Relaxed surfaces of InNi3 (Pm-3m)

Miller indices refer to the conventional cell with roughly a = 3.7 Å. A slab's termination, or an adsorbate's site, needn't be the most stable one. Unless it was free, the lattice is the bulk crystal's, which may come from another functional.

A (111) slab (5 In and 15 Ni atoms, net moment 3.5 μB), relaxed in PBEsol:
20
Lattice="5.2079 0 0 2.6039 4.5101 0 0 0 22.8444" pbc="T T F"
In 0 0 6.946
Ni 2.604 0.066 7.306
Ni 1.359 2.222 7.306
Ni 3.849 2.222 7.306
Ni 1.267 0.731 9.296
Ni 3.941 0.731 9.296
Ni 2.604 3.048 9.296
In 5.208 3.007 9.332
In 2.604 1.503 11.422
Ni 5.208 1.503 11.422
Ni 3.906 3.758 11.422
Ni 6.51 3.758 11.422
In 0 0 13.512
Ni 3.941 2.276 13.548
Ni 6.474 2.276 13.548
Ni 5.208 4.469 13.548
Ni 1.359 0.785 15.538
Ni 3.849 0.785 15.538
Ni 2.604 2.941 15.538
In 5.208 3.007 15.899

A (100) slab (3 In and 9 Ni atoms, net moment 1.9 μB), relaxed in PBEsol with the first 4 atoms held:
12
Lattice="3.6825 0 0 0 3.6825 0 0 0 23.5463" pbc="T T F"
Ni 1.841 0 10.853
Ni 0 1.841 10.853
In 0 0 12.694
Ni 1.841 1.841 12.694
Ni 1.841 0 7.233
Ni 0 1.841 7.233
In 0 0 9.024
Ni 1.841 1.841 8.975
Ni 1.841 0 14.526
Ni 0 1.841 14.526
Ni 1.841 1.841 16.091
In 0 0 16.486

A (110) slab (8 In and 24 Ni atoms, net moment 6.1 μB), relaxed in PBEsol:
32
Lattice="5.2079 0 0 0 7.365 0 0 0 24.7557" pbc="T T F"
Ni 1.392 5.524 7.536
Ni 3.816 5.524 7.536
In 0 0.184 8.284
In 0 3.498 8.284
Ni 2.604 3.704 8.579
Ni 2.604 7.344 8.579
Ni 1.306 1.841 9.778
Ni 3.902 1.841 9.778
Ni 1.233 5.524 9.84
Ni 3.975 5.524 9.84
Ni 0 0.004 11.023
Ni 0 3.678 11.023
In 2.604 3.689 11.119
In 2.604 7.359 11.119
Ni 1.299 1.841 12.365
Ni 3.908 1.841 12.365
Ni 1.305 5.524 12.391
Ni 3.903 5.524 12.391
In 0 0.006 13.636
In 0 3.676 13.636
Ni 2.604 3.687 13.733
Ni 2.604 7.361 13.733
Ni 1.371 1.841 14.915
Ni 3.836 1.841 14.915
Ni 1.298 5.524 14.977
Ni 3.91 5.524 14.977
Ni 0 0.022 16.177
Ni 0 3.661 16.177
In 2.604 3.867 16.471
In 2.604 7.181 16.471
Ni 1.212 1.841 17.22
Ni 3.996 1.841 17.22

A (211) slab (14 In and 42 Ni atoms, net moment 10 μB), relaxed in PBEsol:
56
Lattice="5.2079 0 0 0 12.7566 0 0 0 24.8637" pbc="T T F"
Ni 1.25 0.037 7.435
Ni 3.958 0.037 7.435
In 0 2.265 7.674
In 0 8.569 7.848
Ni 2.604 2.11 8.081
Ni 2.604 8.837 8.254
Ni 1.262 10.712 8.696
Ni 3.945 10.712 8.696
Ni 1.365 4.146 8.772
Ni 3.843 4.146 8.772
In 2.604 6.386 9.121
Ni 0 0.065 9.507
Ni 0 6.397 9.466
In 2.604 12.747 9.557
Ni 1.263 2.12 10.185
Ni 3.944 2.12 10.185
Ni 1.271 8.453 10.187
Ni 3.937 8.453 10.187
In 0 4.269 10.928
Ni 2.604 4.306 10.917
Ni 2.604 10.58 10.924
In 0 10.618 10.975
Ni 1.34 6.385 11.621
Ni 3.868 6.385 11.621
Ni 1.297 12.747 11.731
Ni 3.911 12.747 11.731
Ni 0 2.126 12.432
In 2.604 2.126 12.432
Ni 0 8.504 12.432
In 2.604 8.504 12.432
Ni 1.297 4.262 13.133
Ni 3.911 4.262 13.133
Ni 1.34 10.624 13.243
Ni 3.868 10.624 13.243
In 0 6.391 13.888
Ni 2.604 6.429 13.939
In 0 12.74 13.936
Ni 2.604 12.703 13.946
Ni 1.263 2.132 14.679
Ni 3.944 2.132 14.679
Ni 1.271 8.555 14.677
Ni 3.937 8.555 14.677
In 2.604 4.261 15.307
Ni 0 4.188 15.357
Ni 0 10.612 15.398
In 2.604 10.622 15.743
Ni 1.365 0.106 16.092
Ni 3.843 0.106 16.092
Ni 1.262 6.296 16.168
Ni 3.945 6.296 16.168
Ni 2.604 8.172 16.61
Ni 2.604 2.142 16.783
In 0 8.44 17.015
In 0 1.987 17.19
Ni 1.25 4.215 17.429
Ni 3.958 4.215 17.429

A (221) slab (18 In and 54 Ni atoms, net moment 12.8 μB), relaxed in PBEsol:
72
Lattice="5.2079 0 0 0 15.6236 0 0 0 25.3876" pbc="T T F"
Ni 1.188 1.087 7.435
Ni 4.02 1.087 7.435
In 2.604 14.55 7.531
In 0 7.039 7.69
Ni 0 14.676 7.92
Ni 2.604 6.932 7.994
Ni 1.213 4.891 8.567
Ni 3.995 4.891 8.567
Ni 1.346 12.556 8.568
Ni 3.862 12.556 8.568
In 2.604 2.725 8.807
In 0 10.361 8.758
Ni 0 2.705 8.904
Ni 2.604 10.486 9.117
Ni 1.369 0.396 9.632
Ni 3.839 0.396 9.632
Ni 1.283 8.29 9.624
Ni 3.925 8.29 9.624
Ni 2.604 13.911 10.233
Ni 0 6.184 10.29
In 0 13.886 10.315
In 2.604 6.134 10.357
Ni 1.314 3.903 10.827
Ni 3.894 3.903 10.827
Ni 1.266 11.663 10.869
Ni 3.942 11.663 10.869
In 0 1.727 11.379
Ni 2.604 1.756 11.374
Ni 0 9.546 11.449
In 2.604 9.517 11.503
Ni 1.311 15.213 12.083
Ni 3.897 15.213 12.083
Ni 1.282 7.407 12.157
Ni 3.926 7.407 12.157
In 0 5.208 12.694
Ni 2.604 5.208 12.694
Ni 0 13.02 12.694
In 2.604 13.02 12.694
Ni 1.282 3.009 13.231
Ni 3.926 3.009 13.231
Ni 1.311 10.826 13.304
Ni 3.897 10.826 13.304
Ni 0 0.87 13.939
In 2.604 0.899 13.885
In 0 8.689 14.009
Ni 2.604 8.66 14.014
Ni 1.266 14.376 14.519
Ni 3.942 14.376 14.519
Ni 1.314 6.512 14.56
Ni 3.894 6.512 14.56
In 2.604 4.282 15.03
Ni 0 4.232 15.098
In 0 12.153 15.073
Ni 2.604 12.128 15.155
Ni 1.283 2.126 15.764
Ni 3.925 2.126 15.764
Ni 1.369 10.02 15.756
Ni 3.839 10.02 15.756
Ni 2.604 15.553 16.271
Ni 0 7.711 16.484
In 0 0.054 16.629
In 2.604 7.691 16.581
Ni 1.213 5.525 16.82
Ni 3.995 5.525 16.82
Ni 1.346 13.484 16.819
Ni 3.862 13.484 16.819
Ni 2.604 3.484 17.393
Ni 0 11.364 17.467
In 0 3.377 17.697
In 2.604 11.489 17.857
Ni 1.188 9.328 17.953
Ni 4.02 9.328 17.953

A (221) slab (9 In and 27 Ni atoms, net moment 6.2 μB), relaxed in PBEsol with the first 16 atoms held:
36
Lattice="5.2079 0 0 2.6039 7.8118 0 0 0 24.7738" pbc="T T F"
In 2.604 6.076 10.239
Ni 5.208 6.076 10.239
Ni 1.302 3.906 10.853
Ni 3.906 3.906 10.853
Ni 2.604 1.736 11.466
In 5.208 1.736 11.466
Ni 3.906 7.378 12.08
Ni 6.51 7.378 12.08
Ni 2.604 5.208 12.694
In 5.208 5.208 12.694
Ni 1.302 3.038 13.308
Ni 3.906 3.038 13.308
In 2.604 0.868 13.921
Ni 5.208 0.868 13.921
Ni 3.906 6.51 14.535
Ni 6.51 6.51 14.535
Ni 1.186 1.125 7.449
Ni 4.022 1.125 7.449
In 5.208 6.8 7.514
Ni 2.604 6.897 7.878
Ni 3.985 4.786 8.516
Ni 6.43 4.786 8.516
In 2.604 2.668 8.903
Ni 5.208 2.646 8.978
Ni 1.361 0.405 9.664
Ni 3.847 0.405 9.664
In 2.604 4.319 15.075
Ni 5.208 4.263 15.135
Ni 1.281 2.129 15.789
Ni 3.927 2.129 15.789
Ni 5.208 7.705 16.305
In 5.208 0.009 16.6
Ni 3.975 5.61 16.828
Ni 6.44 5.61 16.828
Ni 2.604 3.517 17.421
In 5.208 3.447 17.699

A (310) slab (18 In and 54 Ni atoms, net moment 12.6 μB), relaxed in PBEsol:
72
Lattice="7.365 0 0 0 11.6452 0 0 0 24.8206" pbc="T T F"
Ni 1.841 2.903 7.501
Ni 1.841 10.022 7.605
In 3.698 8.178 7.676
In 7.349 8.178 7.676
Ni 4.153 2.099 7.828
Ni 6.894 2.099 7.828
Ni 1.841 0.675 8.334
Ni 5.524 0.207 8.44
In 3.693 4.609 8.618
In 7.355 4.609 8.618
Ni 1.841 6.473 8.581
Ni 5.524 6.572 8.641
Ni 0.032 10.517 8.943
Ni 3.651 10.517 8.943
Ni 5.524 8.903 9.407
Ni 1.841 8.708 9.537
Ni 5.524 2.974 9.598
Ni 1.841 2.971 9.727
In 3.689 1.173 10.114
In 7.358 1.173 10.114
Ni 0.021 6.939 10.07
Ni 3.662 6.939 10.07
Ni 1.841 5.203 10.647
Ni 5.524 5.195 10.615
Ni 1.841 11.065 10.662
Ni 5.524 11.068 10.72
Ni 3.7 3.536 11.232
Ni 7.348 3.536 11.232
In 3.693 9.283 11.243
In 7.355 9.283 11.243
Ni 1.841 7.547 11.826
Ni 5.524 7.535 11.77
Ni 1.841 1.743 11.858
Ni 5.524 1.754 11.861
Ni 0 0 12.41
Ni 3.683 0 12.41
In 0 5.823 12.41
In 3.683 5.823 12.41
Ni 5.524 4.098 12.995
Ni 1.841 9.891 12.959
Ni 5.524 9.902 12.963
Ni 1.841 4.11 13.051
In 0.01 2.362 13.578
In 3.672 2.362 13.578
Ni 0.017 8.109 13.589
Ni 3.665 8.109 13.589
Ni 1.841 0.577 14.1
Ni 5.524 0.58 14.159
Ni 5.524 6.442 14.174
Ni 1.841 6.45 14.206
In 0.007 10.472 14.706
In 3.676 10.472 14.706
Ni 3.703 4.706 14.75
Ni 7.344 4.706 14.75
Ni 5.524 8.675 15.094
Ni 1.841 8.671 15.223
Ni 5.524 2.937 15.283
Ni 1.841 2.742 15.414
Ni 3.714 1.128 15.877
Ni 7.334 1.128 15.877
Ni 1.841 5.073 16.179
Ni 5.524 5.172 16.24
In 0.01 7.037 16.203
In 3.672 7.037 16.203
Ni 1.841 11.438 16.381
Ni 5.524 10.971 16.487
Ni 0.471 9.546 16.993
Ni 3.212 9.546 16.993
In 0.016 3.467 17.144
In 3.667 3.467 17.144
Ni 5.524 1.623 17.216
Ni 5.524 8.742 17.319

A (311) slab (10 In and 30 Ni atoms, net moment 7 μB), relaxed in PBEsol:
40
Lattice="5.2079 0 0 2.6039 8.6363 0 0 0 24.3329" pbc="T T F"
In 5.208 0.05 7.113
Ni 3.939 4.248 7.383
Ni 6.476 4.248 7.383
Ni 2.604 0.257 7.564
In 5.208 6.364 8.015
Ni 1.271 2.036 8.278
Ni 3.937 2.036 8.278
Ni 2.604 6.257 8.341
Ni 5.208 3.991 9.445
Ni 3.872 8.177 9.408
Ni 6.544 8.177 9.408
In 2.604 3.917 9.499
Ni 2.604 1.517 10.438
In 5.208 1.563 10.475
Ni 3.941 5.911 10.474
Ni 6.474 5.911 10.474
Ni 1.291 3.514 11.643
Ni 3.917 3.514 11.643
Ni 2.604 7.85 11.619
In 5.208 7.855 11.645
Ni 1.291 1.197 12.689
Ni 3.917 1.197 12.689
In 2.604 5.492 12.688
Ni 5.208 5.497 12.714
In 5.208 3.147 13.857
Ni 2.604 3.193 13.895
Ni 3.87 7.436 13.859
Ni 6.545 7.436 13.859
In 2.604 0.794 14.834
Ni 5.208 0.72 14.888
Ni 3.94 5.17 14.925
Ni 6.476 5.17 14.925
Ni 5.208 7.09 15.992
Ni 1.271 2.675 16.054
Ni 3.937 2.675 16.054
In 2.604 6.983 16.318
Ni 2.604 4.454 16.769
Ni 1.268 0.463 16.95
Ni 3.939 0.463 16.95
In 5.208 4.66 17.219

A (211) slab (7 In and 21 Ni atoms, net moment 4.9 μB), relaxed in PBEsol with the first 12 atoms held:
28
Lattice="5.2079 0 0 0 6.3783 0 0 0 24.112" pbc="T T F"
Ni 1.302 2.126 10.177
Ni 3.906 2.126 10.177
In 0 4.252 10.928
Ni 2.604 4.252 10.928
Ni 1.302 0 11.68
Ni 3.906 0 11.68
Ni 0 2.126 12.432
In 2.604 2.126 12.432
Ni 1.302 4.252 13.184
Ni 3.906 4.252 13.184
In 0 0 13.935
Ni 2.604 0 13.935
Ni 1.226 0.007 7.416
Ni 3.982 0.007 7.416
In 0 2.272 7.683
Ni 2.604 2.141 8.071
Ni 1.342 4.226 8.668
Ni 3.866 4.226 8.668
Ni 0 0.057 9.477
In 2.604 6.354 9.498
Ni 1.271 2.183 14.661
Ni 3.936 2.183 14.661
Ni 0 4.233 15.375
In 2.604 4.247 15.647
Ni 1.294 0.009 16.089
Ni 3.914 0.009 16.089
Ni 2.604 1.876 16.628
In 0 2.112 17.006

A (210) slab (14 In and 42 Ni atoms, net moment 9.7 μB), relaxed in PBEsol:
56
Lattice="7.365 0 0 0 8.2344 0 0 0 25.8681" pbc="T T F"
In 7.35 0.024 7.169
Ni 1.853 3.204 7.478
Ni 3.921 2.364 8.135
Ni 7.134 2.389 8.124
Ni 5.525 6.748 8.321
Ni 1.842 6.848 8.346
In 3.663 4.936 8.541
In 0.014 4.922 8.55
Ni 1.89 1.031 8.689
Ni 5.502 0.774 8.899
Ni 3.682 7.426 9.629
Ni 5.512 3.331 9.685
Ni 7.36 7.374 9.69
Ni 1.848 3.351 9.757
Ni 5.518 5.684 10.444
In 0.018 1.62 10.5
In 3.669 1.63 10.521
Ni 1.841 5.718 10.46
Ni 3.685 4.138 11.241
Ni 7.356 4.13 11.238
Ni 1.841 8.196 11.257
Ni 5.522 8.213 11.301
Ni 1.835 2.478 12.128
Ni 5.529 2.477 12.118
In 3.685 6.574 12.107
In 7.36 6.568 12.127
Ni 3.68 0.822 12.936
Ni 7.363 0.825 12.932
Ni 1.839 4.948 12.942
Ni 5.522 4.933 12.926
In 3.678 3.313 13.741
Ni 1.846 7.404 13.75
Ni 5.517 7.403 13.74
In 0.003 3.307 13.761
Ni 1.84 1.668 14.567
Ni 5.524 1.685 14.611
Ni 0.003 5.743 14.627
Ni 3.674 5.751 14.63
In 7.352 0.017 15.347
In 3.7 0.027 15.368
Ni 1.835 4.197 15.424
Ni 5.523 4.164 15.408
Ni 5.53 6.531 16.111
Ni 3.677 2.507 16.178
Ni 7.364 2.455 16.239
Ni 1.829 6.55 16.183
Ni 1.82 0.872 16.969
Ni 5.573 0.616 17.18
In 7.346 4.945 17.327
In 3.696 4.96 17.318
Ni 5.524 3.033 17.523
Ni 1.843 3.133 17.547
Ni 0.239 7.517 17.733
Ni 3.452 7.492 17.744
Ni 5.536 6.677 18.39
In 3.668 1.623 18.699

A (310) slab (9 In and 27 Ni atoms, net moment 6 μB), relaxed in PBEsol with the first 16 atoms held:
36
Lattice="3.6825 0 0 0 11.6452 0 0 0 24.2384" pbc="T T F"
In 0 1.165 10.081
Ni 0 6.987 10.081
Ni 1.841 5.24 10.664
Ni 1.841 11.063 10.664
Ni 0 3.494 11.246
In 0 9.316 11.246
Ni 1.841 1.747 11.828
Ni 1.841 7.569 11.828
Ni 0 0 12.41
In 0 5.823 12.41
Ni 1.841 4.076 12.993
Ni 1.841 9.898 12.993
In 0 2.329 13.575
Ni 0 8.152 13.575
Ni 1.841 0.582 14.157
Ni 1.841 6.405 14.157
Ni 1.841 3.402 7.298
In 0 8.164 7.628
Ni 1.841 10.045 7.576
Ni 0 2.169 7.84
Ni 1.841 0.641 8.307
Ni 1.841 6.529 8.576
In 0 4.693 8.703
Ni 0 10.543 8.911
Ni 1.841 8.747 9.521
Ni 1.841 2.945 9.576
Ni 0 4.652 14.714
In 0 10.475 14.655
Ni 1.841 8.713 15.328
Ni 1.841 2.788 15.363
Ni 0 1.085 15.901
In 0 6.984 16.089
Ni 1.841 5.079 16.177
Ni 1.841 11.08 16.347
Ni 0 9.468 16.892
In 0 3.418 17.079
